Relaxed surfaces of VN (P-6m2)

Miller indices refer to the conventional cell with roughly a = 2.7 Å, c = 2.6 Å. A slab's termination, or an adsorbate's site, needn't be the most stable one. Unless it was free, the lattice is the bulk crystal's, which may come from another functional.

A (0001) slab (12 N and 12 V atoms), relaxed in PBEsol:
24
Lattice="2.7102 0 0 0 4.6942 0 0 0 30.2878" pbc="T T F"
N 1.355 3.833 7.524
V 0 4.679 8.549
V 1.355 2.385 8.592
N 0 1.584 9.888
N 1.355 3.913 9.949
V 0 0.01 11.21
V 1.355 2.347 11.206
N 0 1.57 12.522
N 1.355 3.916 12.528
V 0 0.006 13.834
V 1.355 2.352 13.832
N 0 1.57 15.143
N 1.355 3.917 15.145
V 0 0.005 16.456
V 1.355 2.353 16.454
N 0 1.569 17.76
N 1.355 3.917 17.765
V 0 0 19.082
V 1.355 2.357 19.077
N 0 1.566 20.339
N 1.355 3.932 20.4
V 0 0.038 21.696
V 1.355 2.332 21.738
N 0 1.486 22.764

A (11-22) slab (15 N and 15 V atoms), relaxed in PBEsol:
30
Lattice="3.7705 0 0 0 4.6942 0 0 0 27.7493" pbc="T T F"
N 3.038 3.08 7.267
V 1.014 2.37 7.372
V 3.736 0.009 8.22
N 1.853 0.808 8.26
V 2.821 2.342 9.159
N 0.941 3.129 9.164
V 1.816 0.01 10.097
N 3.705 0.771 10.104
V 0.848 2.348 11.055
N 2.743 3.127 11.052
N 1.76 0.782 11.989
V 3.644 4.693 11.988
V 2.672 2.347 12.932
N 0.787 3.13 12.934
V 1.697 0.001 13.875
N 3.582 0.782 13.875
V 0.722 2.347 14.817
N 2.607 3.13 14.815
N 1.634 0.782 15.76
V 3.52 4.693 15.761
V 2.545 2.348 16.695
N 0.651 3.127 16.697
N 3.459 0.771 17.645
V 1.577 0.01 17.653
V 0.572 2.342 18.59
N 2.452 3.129 18.586
V 3.428 0.009 19.529
N 1.54 0.808 19.489
V 2.379 2.37 20.377
N 0.355 3.08 20.482

A (20-21) slab (15 N and 15 V atoms), relaxed in PBEsol with the first 14 atoms held:
30
Lattice="2.7102 0 0 1.3551 5.744 0 0 0 29.7341" pbc="T T F"
V 1.355 3.826 11.564
N 2.71 2.31 11.743
V 2.71 0.474 12.636
N 2.71 4.702 12.814
V 2.71 2.867 13.707
N 1.355 1.351 13.885
V 2.71 5.259 14.778
N 1.355 3.743 14.956
V 1.355 1.908 15.849
N 2.71 0.392 16.027
V 1.355 4.3 16.92
N 2.71 2.784 17.099
V 2.71 0.949 17.991
N 2.71 5.177 18.17
V 1.355 5.573 7.383
N 2.71 4.228 7.518
V 2.71 2.421 8.34
N 1.355 0.919 8.439
V 2.71 4.794 9.436
N 1.355 3.249 9.61
V 1.355 1.439 10.484
N 1.355 5.677 10.67
V 2.71 3.333 19.069
N 1.355 1.827 19.262
V 1.355 0.005 20.113
N 1.355 4.219 20.278
V 1.355 2.356 21.272
N 2.71 0.821 21.401
V 1.355 4.746 22.157
N 2.71 3.439 22.3

A (10-11) slab (9 N and 9 V atoms), relaxed in PBEsol with the first 6 atoms held:
18
Lattice="2.7102 0 0 1.3551 3.5185 0 0 0 28.8402" pbc="T T F"
N 2.71 2.795 12.526
V 2.71 0.774 12.817
N 1.355 1.229 14.274
V 2.71 2.727 14.566
N 1.355 3.182 16.023
V 1.355 1.162 16.314
N 1.355 0.553 7.328
V 2.71 1.91 7.601
N 1.355 2.406 9.036
V 1.355 0.395 9.307
N 2.71 0.848 10.779
V 1.355 2.339 11.069
N 2.71 1.617 17.773
V 1.355 3.116 18.062
N 1.355 0.045 19.532
V 2.71 1.554 19.819
N 1.355 1.99 21.296
V 2.71 3.489 21.479

A (30-31) slab (15 N and 15 V atoms), relaxed in PBEsol with the first 12 atoms held:
30
Lattice="2.7102 0 0 1.3551 8.2067 0 0 0 25.4305" pbc="T T F"
N 2.71 0.361 10.654
V 1.355 4.352 11.028
N 2.71 2.873 11.403
V 1.355 6.864 11.778
N 2.71 5.384 12.153
V 2.71 1.169 12.528
N 2.71 7.896 12.903
V 2.71 3.681 13.278
N 1.355 2.201 13.652
V 2.71 6.193 14.027
N 1.355 4.713 14.402
V 1.355 0.498 14.777
V 1.355 8.035 7.41
N 2.71 6.729 7.72
V 2.71 2.449 8.081
N 1.355 1.016 8.363
V 2.71 5.061 8.764
N 1.355 3.569 9.071
V 2.71 7.534 9.555
N 1.355 6.031 9.921
V 1.355 1.843 10.272
N 1.355 7.223 15.146
V 1.355 3.029 15.501
N 2.71 1.533 15.86
V 1.355 5.523 16.34
N 2.71 3.994 16.668
V 1.355 8.015 17.051
N 2.71 6.612 17.258
V 2.71 2.297 17.653
N 1.355 1.045 17.984

A (30-32) slab (16 N and 16 V atoms), relaxed in PBEsol with the first 12 atoms held:
32
Lattice="2.7102 0 0 0 9.1584 0 0 0 24.6368" pbc="T T F"
N 0 1.772 10.639
V 1.355 3.299 10.639
N 1.355 7.477 11.311
V 0 9.003 11.311
N 0 4.023 11.982
V 1.355 5.549 11.982
N 1.355 0.569 12.654
V 0 2.096 12.654
N 0 6.274 13.326
V 1.355 7.8 13.326
N 1.355 2.82 13.998
V 0 4.346 13.998
N 1.355 0.692 7.347
V 0 2.036 7.361
N 0 6.507 7.999
V 1.355 7.898 8.008
N 1.355 3.024 8.532
V 0 4.545 8.605
V 1.355 1.034 9.313
N 0 8.657 9.328
N 1.355 5.204 9.961
V 0 6.752 9.97
V 1.355 0.912 14.666
N 0 8.529 14.671
N 1.355 5.079 15.309
V 0 6.618 15.322
N 0 1.562 16.032
V 1.355 3.113 16.087
V 0 8.826 16.601
N 1.355 7.331 16.698
N 0 4.076 17.24
V 1.355 5.392 17.222

A (30-32) slab (32 N and 32 V atoms), relaxed in PBEsol with the first 20 atoms held:
64
Lattice="2.7102 0 0 0 18.3169 0 0 0 25.3086" pbc="T T F"
N 1.355 7.477 11.311
V 0 9.003 11.311
N 1.355 16.635 11.311
V 0 18.162 11.311
N 0 4.023 11.982
V 1.355 5.549 11.982
N 0 13.181 11.982
V 1.355 14.708 11.982
N 1.355 0.569 12.654
V 0 2.096 12.654
N 1.355 9.728 12.654
V 0 11.254 12.654
N 0 6.274 13.326
V 1.355 7.8 13.326
N 0 15.432 13.326
V 1.355 16.959 13.326
N 1.355 2.82 13.998
V 0 4.346 13.998
N 1.355 11.978 13.998
V 0 13.505 13.998
N 1.355 0.672 7.343
V 0 2.017 7.356
N 0 6.425 8.011
V 1.355 7.78 8.035
N 0 15.665 7.997
V 1.355 17.038 8.008
N 1.355 3.009 8.523
V 0 4.521 8.611
N 1.355 12.226 8.661
V 0 13.627 8.668
N 0 8.743 9.212
V 1.355 1.026 9.31
V 1.355 10.262 9.274
N 0 17.81 9.33
N 1.355 5.197 9.968
V 0 6.756 9.98
N 1.355 14.376 9.982
V 0 15.902 9.97
N 0 1.782 10.635
V 1.355 3.3 10.623
N 0 10.917 10.631
V 1.355 12.466 10.633
V 1.355 0.906 14.669
N 0 8.528 14.691
V 1.355 10.046 14.676
N 0 17.68 14.675
N 1.355 5.076 15.308
V 0 6.619 15.326
N 1.355 14.234 15.344
V 0 15.769 15.34
N 0 1.552 16.034
N 0 10.79 15.981
V 1.355 12.325 15.994
V 1.355 3.105 16.082
V 0 17.974 16.612
N 1.355 7.279 16.701
N 1.355 16.472 16.699
V 0 8.825 16.755
N 0 4.061 17.231
V 1.355 5.375 17.234
V 1.355 14.536 17.267
N 0 13.047 17.376
N 1.355 9.788 17.906
V 0 11.107 17.896

A (21-31) slab (15 N and 15 V atoms), relaxed in PBEsol with the first 10 atoms held:
30
Lattice="3.7705 0 0 -1.0998 5.2628 0 0 0 26.4644" pbc="T T F"
N 0.785 2.82 11.482
V 0.723 4.856 11.622
N 2.608 4.507 12.322
V -0.126 1.279 12.462
N 1.76 0.93 13.162
V 1.697 2.966 13.302
N -0.189 2.617 14.002
V -0.251 4.652 14.143
N 1.634 4.303 14.843
V 2.671 1.076 14.983
N 0.689 4.854 7.354
V 1.753 1.369 7.513
N -0.093 1.447 8.095
V -0.109 3.394 8.262
N 1.776 3.029 8.948
V 1.701 5.056 9.091
N -0.19 4.702 9.82
V 0.846 1.489 9.932
N 2.741 1.131 10.641
V 2.666 3.167 10.782
N 0.788 0.73 15.686
V 0.725 2.761 15.816
N 2.613 2.401 16.513
V 2.54 4.456 16.658
N 0.656 4.1 17.386
V 1.676 0.891 17.536
N 3.538 0.496 18.188
V -0.242 2.531 18.318
N 1.646 2.339 18.954
V 1.69 4.188 19.05

A (10-10) slab (7 N and 7 V atoms), relaxed in PBEsol with the first 6 atoms held:
14
Lattice="2.6213 0 0 0 2.7102 0 0 0 29.4251" pbc="T T F"
V 0 0 11.974
N 1.311 1.355 12.757
V 0 1.355 14.321
N 1.311 0 15.104
V 0 0 16.668
N 1.311 1.355 17.451
V 0 0 7.328
N 1.311 1.355 8.028
V 0 1.355 9.625
N 1.311 0 10.408
V 0 1.355 19.024
N 1.311 0 19.793
V 0 0 21.422
N 1.311 1.355 22.003

A (11-20) slab (11 N and 11 V atoms), relaxed in PBEsol:
22
Lattice="2.6213 0 0 0 4.6942 0 0 0 28.1111" pbc="T T F"
N 1.311 3.231 7.382
V 0 4.589 7.383
N 1.311 0.8 8.619
V 0 2.359 8.619
N 1.311 3.126 10.002
V 0 4.693 9.993
N 1.311 0.778 11.346
V 0 2.342 11.345
N 1.311 3.127 12.7
V 0 4.69 12.702
N 1.311 0.778 14.056
V 0 2.342 14.056
N 1.311 3.127 15.411
V 0 4.69 15.409
N 1.311 0.778 16.765
V 0 2.342 16.766
N 1.311 3.126 18.109
V 0 4.693 18.118
N 1.311 0.8 19.492
V 0 2.359 19.492
N 1.311 3.231 20.729
V 0 4.589 20.728

A (22-41) slab (16 N and 16 V atoms), relaxed in PBEsol with the first 12 atoms held:
32
Lattice="4.6942 0 0 2.3471 5.4149 0 0 0 24.7279" pbc="T T F"
V 4.694 1.86 10.56
N 1.565 3.129 10.888
V 4.694 4.398 11.216
N 3.912 0.252 11.544
V 2.347 1.521 11.872
N 3.912 2.789 12.2
V 2.347 4.058 12.528
N 3.912 5.327 12.856
V 4.694 1.181 13.184
N 1.565 2.45 13.512
V 4.694 3.719 13.84
N 6.259 4.988 14.168
V 2.467 5.336 7.448
N 1.477 1.175 7.681
V 4.789 2.486 7.998
N 6.185 3.847 8.236
V 4.674 5.089 8.635
N 3.919 0.935 8.891
V 2.342 2.201 9.199
N 3.904 3.469 9.55
V 2.333 4.727 9.917
N 1.575 0.596 10.257
V 2.338 0.847 14.495
N 3.916 2.124 14.805
V 2.329 3.392 15.18
N 3.889 4.623 15.532
V 4.691 0.508 15.818
N 1.529 1.728 16.052
V 4.747 3.042 16.44
N 6.121 4.354 16.723
V 2.576 0.413 17.052
N 3.878 1.589 17.337

A (21-30) slab (15 N and 15 V atoms), relaxed in PBEsol with the first 10 atoms held:
30
Lattice="2.6213 0 0 0 7.1706 0 0 0 27.2755" pbc="T T F"
V 0 5.634 11.716
N 1.311 4.097 12.011
V 0 1.024 12.603
N 1.311 6.658 12.898
V 0 3.585 13.49
N 1.311 2.049 13.786
V 0 6.146 14.377
N 1.311 4.61 14.673
V 0 1.537 15.264
N 1.311 0 15.56
V 0 7.165 7.411
N 1.311 5.811 7.632
V 0 2.515 8.219
N 1.311 1.061 8.497
V 0 5.158 9.003
N 1.311 3.601 9.293
V 0 0.516 9.97
N 1.311 6.145 10.245
V 0 3.085 10.817
N 1.311 1.549 11.137
V 0 4.098 16.154
N 1.311 2.559 16.439
V 0 6.663 17.037
N 1.311 5.123 17.32
V 0 2.093 17.946
N 1.311 0.533 18.225
V 0 4.57 18.831
N 1.311 3.119 18.991
V 0 7.037 19.613
N 1.311 5.718 19.843
